Relaxed structures from a DFT study of the gas-phase addition MoO2Br2 + CH4 → Mo(CH3O)(OH)Br2

They can include metastable forms and fragments. Learned potentials proposed many of the starting structures.

A free molecule (2 Br, 1 C, 4 H, 1 Mo and 2 O atoms, triplet), relaxed in ωB97X-D3(BJ):
10
pbc="F F F"
Mo 0.372 -0.609 0.988
Br 2.34 -0.149 -0.335
Br 1.025 0.25 3.137
C -1.022 1.203 -0.983
H -1.446 2.156 -0.629
H -0.02 1.377 -1.402
H -1.679 0.777 -1.756
O -0.961 0.298 0.115
O 0.358 -2.452 0.717
H 1.034 -2.852 0.149

A free molecule (2 Br, 1 C, 4 H, 1 Mo and 2 O atoms, singlet), relaxed in ωB97X-D3(BJ):
10
pbc="F F F"
Mo -0.224 -1.165 0.257
Br 1.026 -2.711 1.604
Br 1.005 -1.166 -1.817
C 0.422 1.787 0.341
H -0.356 2.529 0.108
H 1.035 1.597 -0.553
H 1.06 2.169 1.153
O -0.207 0.588 0.782
O -1.846 -1.738 -0.46
H -1.915 -1.89 -1.415
